Relaxed structures from a DFT study of As on Si's site next to B on Si's site in Si (Fd-3m)

They can include metastable forms, forms that only their symmetry keeps from distorting, and reference structures, such as a clean host or a free molecule. Many lattices were held, and may come from another functional. Learned potentials proposed many of the starting structures, and made any amorphous part.

A supercell with the defect (1 As, 1 B and 214 Si atoms), relaxed in r2SCAN:
216
Lattice="16.3327 0 0 0 0 16.3327 0 -16.3327 0" pbc="T T T"
Si 0.68 -15.654 0.682
Si 6.122 -15.654 0.682
Si 11.57 -15.654 0.68
Si 3.399 -12.934 0.681
Si 8.846 -12.931 0.68
Si 14.292 -12.932 0.68
Si 0.679 -10.209 0.681
Si 6.123 -10.208 0.681
Si 11.569 -10.208 0.681
Si 3.399 -7.485 0.682
Si 8.847 -7.485 0.681
Si 14.292 -7.484 0.682
Si 0.678 -4.762 0.684
Si 6.123 -4.761 0.682
Si 11.572 -4.761 0.681
Si 3.4 -2.04 0.684
Si 8.847 -2.04 0.681
Si 14.293 -2.041 0.682
Si 4.76 -14.294 2.045
Si 10.208 -14.292 2.041
Si 15.652 -14.293 2.044
Si 2.038 -11.577 2.049
Si 7.485 -11.569 2.042
Si 12.932 -11.568 2.041
Si 4.762 -8.847 2.042
Si 10.209 -8.846 2.042
Si 15.655 -8.839 2.049
Si 2.041 -6.122 2.045
Si 7.487 -6.122 2.042
Si 12.933 -6.12 2.045
Si 4.761 -3.401 2.045
Si 10.216 -3.398 2.049
Si 15.653 -3.399 2.046
Si 2.038 -0.681 2.047
Si 7.479 -0.682 2.048
Si 12.932 -0.68 2.044
Si 3.398 -15.655 3.411
Si 8.846 -15.654 3.404
Si 14.293 -15.654 3.407
Si 0.681 -12.948 3.421
Si 6.123 -12.931 3.404
Si 11.569 -12.93 3.403
Si 3.399 -10.208 3.406
Si 8.846 -10.208 3.403
Si 14.292 -10.207 3.404
Si 0.678 -7.469 3.419
Si 6.124 -7.486 3.403
Si 11.57 -7.484 3.404
Si 3.398 -4.76 3.406
Si 8.847 -4.761 3.406
Si 14.293 -4.759 3.411
Si 0.679 -2.04 3.413
Si 6.108 -2.039 3.419
Si 11.587 -2.043 3.42
Si 2.034 -14.323 4.795
Si 7.483 -14.293 4.766
Si 12.93 -14.29 4.763
Si 4.76 -11.572 4.767
Si 10.208 -11.568 4.765
Si 15.652 -11.571 4.765
Si 2.039 -8.842 4.767
Si 7.486 -8.847 4.765
Si 12.933 -8.843 4.766
Si 4.762 -6.122 4.761
Si 10.212 -6.12 4.766
Si 15.657 -6.095 4.791
Si 2.042 -3.402 4.773
Si 7.482 -3.399 4.767
Si 12.962 -3.395 4.795
Si 4.735 -0.685 4.791
Si 10.211 -0.68 4.765
Si 15.65 -0.678 4.775
Si 6.115 -15.654 6.126
Si 11.573 -15.654 6.127
Si 3.398 -12.938 6.127
Si 8.845 -12.931 6.127
Si 14.293 -12.934 6.127
Si 0.68 -10.209 6.127
Si 6.122 -10.209 6.126
Si 11.57 -10.207 6.127
Si 3.403 -7.48 6.128
Si 8.848 -7.484 6.126
Si 14.293 -7.477 6.126
Si 6.119 -4.764 6.128
Si 11.577 -4.759 6.127
Si 8.848 -2.041 6.126
Si 0.685 -15.703 6.176
Si 0.663 -4.706 6.169
Si 3.344 -2.023 6.169
Si 14.342 -2.047 6.176
Si 4.735 -14.318 7.49
Si 10.211 -14.292 7.485
Si 15.65 -14.303 7.483
Si 2.038 -11.574 7.487
Si 7.478 -11.576 7.488
Si 12.932 -11.571 7.485
Si 4.76 -8.845 7.486
Si 10.215 -8.839 7.488
Si 15.651 -8.845 7.484
Si 2.024 -6.115 7.475
Si 7.485 -6.12 7.486
Si 12.958 -6.095 7.489
Si 4.756 -3.382 7.475
Si 10.214 -3.398 7.486
Si 7.485 -0.678 7.483
Si 12.942 -0.678 7.483
Si 15.796 -3.255 7.627
Si 1.894 -0.824 7.629
Si 3.344 -15.696 8.829
Si 8.848 -15.653 8.846
Si 0.679 -12.94 8.845
Si 6.107 -12.946 8.844
Si 11.587 -12.948 8.848
Si 3.4 -10.211 8.845
Si 8.847 -10.208 8.846
Si 14.292 -10.209 8.847
Si 0.68 -7.484 8.846
Si 6.112 -7.473 8.844
Si 11.585 -7.469 8.844
Si 3.393 -4.752 8.823
Si 8.85 -4.761 8.845
Si 14.335 -4.705 8.827
B 0.652 -2.015 8.82
Si 6.124 -2.04 8.846
Si 11.579 -2.04 8.845
Si 14.342 -15.703 8.853
As 1.919 -3.28 10.085
Si 15.796 -0.822 10.06
Si 2.042 -14.301 10.207
Si 7.482 -14.294 10.204
Si 12.962 -14.322 10.2
Si 4.761 -11.572 10.206
Si 10.216 -11.576 10.204
Si 15.653 -11.574 10.204
Si 2.039 -8.849 10.205
Si 7.48 -8.84 10.206
Si 12.934 -8.842 10.205
Si 4.746 -6.106 10.217
Si 10.212 -6.121 10.206
Si 15.642 -6.115 10.189
Si 7.489 -3.399 10.204
Si 12.942 -3.401 10.207
Si 4.756 -0.669 10.188
Si 10.214 -0.681 10.204
Si 0.663 -15.697 11.511
Si 14.335 -2.022 11.511
Si 6.119 -15.655 11.569
Si 11.577 -15.654 11.565
Si 3.398 -12.933 11.565
Si 8.847 -12.933 11.566
Si 14.293 -12.938 11.565
Si 0.678 -10.211 11.567
Si 6.123 -10.209 11.566
Si 11.572 -10.208 11.567
Si 3.4 -7.49 11.566
Si 8.848 -7.484 11.566
Si 14.294 -7.48 11.569
Si 0.657 -4.755 11.56
Si 6.129 -4.761 11.566
Si 11.573 -4.759 11.564
Si 3.393 -2.018 11.558
Si 8.85 -2.04 11.566
Si 4.762 -14.289 12.928
Si 10.212 -14.294 12.925
Si 15.657 -14.319 12.9
Si 2.041 -11.572 12.927
Si 7.487 -11.569 12.928
Si 12.933 -11.572 12.926
Si 4.764 -8.848 12.93
Si 10.209 -8.847 12.928
Si 15.653 -8.845 12.925
Si 2.051 -6.107 12.912
Si 7.488 -6.124 12.93
Si 12.928 -6.122 12.928
Si 4.746 -3.412 12.912
Si 10.212 -3.401 12.927
Si 15.642 -3.383 12.921
Si 2.024 -0.67 12.921
Si 7.485 -0.681 12.925
Si 12.958 -0.684 12.9
Si 3.403 -15.655 14.285
Si 8.848 -15.654 14.289
Si 14.293 -15.654 14.283
Si 0.678 -12.947 14.274
Si 6.124 -12.931 14.291
Si 11.569 -12.931 14.29
Si 3.399 -10.209 14.29
Si 8.847 -10.208 14.29
Si 14.292 -10.209 14.289
Si 0.676 -7.474 14.279
Si 6.125 -7.486 14.291
Si 11.569 -7.486 14.291
Si 3.4 -4.761 14.295
Si 8.848 -4.76 14.29
Si 14.294 -4.764 14.285
Si 0.68 -2.041 14.29
Si 6.112 -2.038 14.278
Si 11.585 -2.039 14.274
Si 2.039 -14.295 15.648
Si 12.933 -14.293 15.648
Si 15.655 -11.576 15.644
Si 2.04 -8.841 15.646
Si 7.48 -3.401 15.646
Si 12.934 -3.399 15.647
Si 10.215 -0.682 15.644
Si 7.486 -14.293 15.652
Si 4.762 -11.569 15.653
Si 10.209 -11.569 15.651
Si 7.486 -8.847 15.652
Si 12.932 -8.847 15.652
Si 4.764 -6.125 15.653
Si 10.209 -6.122 15.652
Si 15.653 -6.12 15.651
Si 2.039 -3.399 15.654
Si 4.76 -0.681 15.65
Si 15.651 -0.678 15.65

A supercell with the defect (1 B and 215 Si atoms, charge -1), relaxed in r2SCAN:
216
Lattice="16.3327 0 0 0 0 16.3327 0 -16.3327 0" pbc="T T T"
Si 0.677 -15.655 0.676
Si 6.117 -15.656 0.673
Si 11.573 -15.653 0.677
Si 3.398 -12.935 0.677
Si 8.847 -12.933 0.681
Si 14.292 -12.934 0.677
Si 0.677 -10.216 0.673
Si 6.124 -10.209 0.68
Si 11.571 -10.208 0.681
Si 3.4 -7.486 0.681
Si 8.848 -7.485 0.68
Si 14.295 -7.478 0.673
Si 0.68 -4.76 0.677
Si 6.125 -4.761 0.681
Si 11.574 -4.759 0.676
Si 3.399 -2.041 0.677
Si 8.855 -2.038 0.673
Si 14.294 -2.039 0.675
Si 4.761 -14.294 2.041
Si 10.211 -14.294 2.042
Si 15.652 -14.294 2.042
Si 2.039 -11.572 2.041
Si 7.486 -11.57 2.042
Si 12.933 -11.571 2.042
Si 4.763 -8.847 2.042
Si 10.21 -8.847 2.041
Si 15.652 -8.847 2.041
Si 2.039 -6.122 2.042
Si 7.486 -6.123 2.041
Si 12.933 -6.122 2.04
Si 4.761 -3.4 2.042
Si 10.211 -3.399 2.04
Si 15.653 -3.399 2.041
Si 2.039 -0.68 2.042
Si 7.486 -0.68 2.041
Si 12.934 -0.68 2.041
Si 3.398 -15.654 3.407
Si 8.854 -15.656 3.411
Si 14.294 -15.655 3.409
Si 0.679 -12.935 3.407
Si 6.124 -12.933 3.404
Si 11.573 -12.935 3.407
Si 3.4 -10.209 3.404
Si 8.848 -10.209 3.404
Si 14.294 -10.216 3.411
Si 0.677 -7.478 3.411
Si 6.124 -7.485 3.404
Si 11.571 -7.486 3.403
Si 3.398 -4.76 3.407
Si 8.847 -4.761 3.403
Si 14.292 -4.76 3.407
Si 0.677 -2.039 3.409
Si 6.117 -2.039 3.411
Si 11.573 -2.041 3.407
Si 2.037 -14.296 4.771
Si 7.486 -14.294 4.767
Si 12.934 -14.295 4.773
Si 4.762 -11.57 4.765
Si 10.21 -11.571 4.765
Si 15.65 -11.587 4.782
Si 2.039 -8.846 4.767
Si 7.486 -8.847 4.765
Si 12.933 -8.847 4.766
Si 4.762 -6.123 4.765
Si 10.209 -6.123 4.765
Si 15.655 -6.107 4.781
Si 2.038 -3.399 4.773
Si 7.486 -3.4 4.766
Si 12.935 -3.398 4.77
Si 4.746 -0.683 4.782
Si 10.226 -0.678 4.782
Si 15.652 -0.68 4.777
Si 0.68 -15.653 6.144
Si 6.12 -15.654 6.129
Si 3.401 -12.932 6.127
Si 8.85 -12.935 6.13
Si 0.679 -10.212 6.129
Si 6.124 -10.209 6.128
Si 11.573 -10.212 6.129
Si 3.398 -7.482 6.13
Si 8.847 -7.486 6.127
Si 14.292 -7.483 6.129
Si 6.12 -4.76 6.129
Si 11.57 -4.763 6.126
Si 8.85 -2.041 6.129
Si 14.29 -2.043 6.143
Si 11.601 -15.661 6.158
Si 14.299 -12.963 6.158
Si 0.672 -4.731 6.158
Si 3.369 -2.034 6.158
Si 4.757 -14.296 7.491
Si 10.218 -14.295 7.49
Si 15.636 -14.347 7.542
Si 2.037 -11.576 7.491
Si 7.486 -11.572 7.489
Si 12.934 -11.578 7.489
Si 4.761 -8.846 7.489
Si 10.211 -8.847 7.489
Si 15.652 -8.847 7.489
Si 2.038 -6.115 7.49
Si 7.486 -6.122 7.489
Si 12.935 -6.118 7.49
Si 4.754 -3.399 7.489
Si 10.215 -3.398 7.49
Si 15.667 -3.346 7.542
Si 1.985 -0.697 7.542
Si 7.486 -0.68 7.489
Si 12.987 -0.665 7.542
Si 3.384 -15.653 8.848
Si 0.68 -12.949 8.848
Si 6.12 -12.935 8.848
Si 3.398 -10.212 8.848
Si 11.573 -7.482 8.848
Si 8.85 -4.76 8.848
Si 14.29 -4.746 8.847
Si 11.586 -2.042 8.847
Si 8.852 -15.655 8.85
Si 11.602 -12.963 8.856
Si 8.855 -10.216 8.85
Si 14.294 -10.214 8.85
Si 0.677 -7.481 8.85
Si 6.117 -7.478 8.85
Si 3.37 -4.731 8.855
Si 6.119 -2.039 8.85
Si 14.448 -15.811 9.006
Si 0.522 -1.885 9.006
Si 1.985 -14.348 10.225
Si 7.486 -14.294 10.208
Si 12.987 -14.347 10.193
Si 4.746 -11.587 10.211
Si 10.226 -11.587 10.206
Si 15.652 -11.582 10.208
Si 2.039 -8.847 10.208
Si 7.486 -8.847 10.208
Si 12.934 -8.846 10.208
Si 4.746 -6.107 10.206
Si 10.227 -6.106 10.21
Si 15.653 -6.111 10.208
Si 7.486 -3.399 10.208
Si 1.986 -3.346 10.193
Si 12.988 -3.345 10.222
Si 4.75 -0.68 10.208
Si 10.222 -0.68 10.208
B 15.654 -0.679 10.206
Si 0.522 -15.811 11.413
Si 14.451 -1.882 11.41
Si 6.119 -15.655 11.566
Si 11.586 -15.652 11.57
Si 3.369 -12.963 11.562
Si 8.85 -12.934 11.569
Si 14.29 -12.948 11.57
Si 0.677 -10.214 11.566
Si 6.116 -10.216 11.566
Si 11.573 -10.212 11.568
Si 3.399 -7.483 11.569
Si 8.855 -7.478 11.566
Si 14.294 -7.48 11.566
Si 6.121 -4.76 11.568
Si 0.681 -4.746 11.57
Si 11.602 -4.73 11.56
Si 3.385 -2.043 11.57
Si 8.852 -2.039 11.566
Si 4.754 -14.295 12.926
Si 10.215 -14.295 12.925
Si 15.667 -14.347 12.874
Si 2.038 -11.578 12.926
Si 7.485 -11.571 12.927
Si 12.935 -11.575 12.926
Si 4.761 -8.847 12.927
Si 10.211 -8.846 12.927
Si 15.653 -8.846 12.926
Si 2.038 -6.118 12.926
Si 7.487 -6.122 12.927
Si 12.935 -6.114 12.926
Si 4.758 -3.398 12.926
Si 10.219 -3.398 12.926
Si 15.638 -3.345 12.873
Si 1.986 -0.665 12.874
Si 7.486 -0.68 12.926
Si 12.988 -0.695 12.873
Si 3.37 -15.661 14.259
Si 8.85 -15.653 14.288
Si 14.29 -15.652 14.274
Si 0.672 -12.963 14.259
Si 6.121 -12.935 14.287
Si 11.57 -12.931 14.29
Si 3.398 -10.212 14.287
Si 8.847 -10.208 14.289
Si 14.292 -10.212 14.288
Si 0.68 -7.482 14.288
Si 6.125 -7.486 14.289
Si 11.574 -7.481 14.287
Si 3.401 -4.763 14.29
Si 8.851 -4.759 14.287
Si 14.3 -4.73 14.258
Si 0.681 -2.042 14.274
Si 6.121 -2.041 14.288
Si 11.602 -2.033 14.258
Si 2.038 -14.295 15.642
Si 7.485 -14.294 15.65
Si 12.935 -14.295 15.646
Si 15.655 -11.587 15.634
Si 2.039 -8.847 15.65
Si 12.933 -8.846 15.649
Si 15.651 -6.106 15.634
Si 2.038 -3.398 15.646
Si 7.487 -3.399 15.649
Si 12.935 -3.398 15.642
Si 4.746 -0.678 15.634
Si 10.227 -0.682 15.633
Si 15.653 -0.68 15.638
Si 4.762 -11.571 15.651
Si 10.209 -11.57 15.651
Si 7.486 -8.847 15.651
Si 4.763 -6.124 15.651
Si 10.21 -6.122 15.65
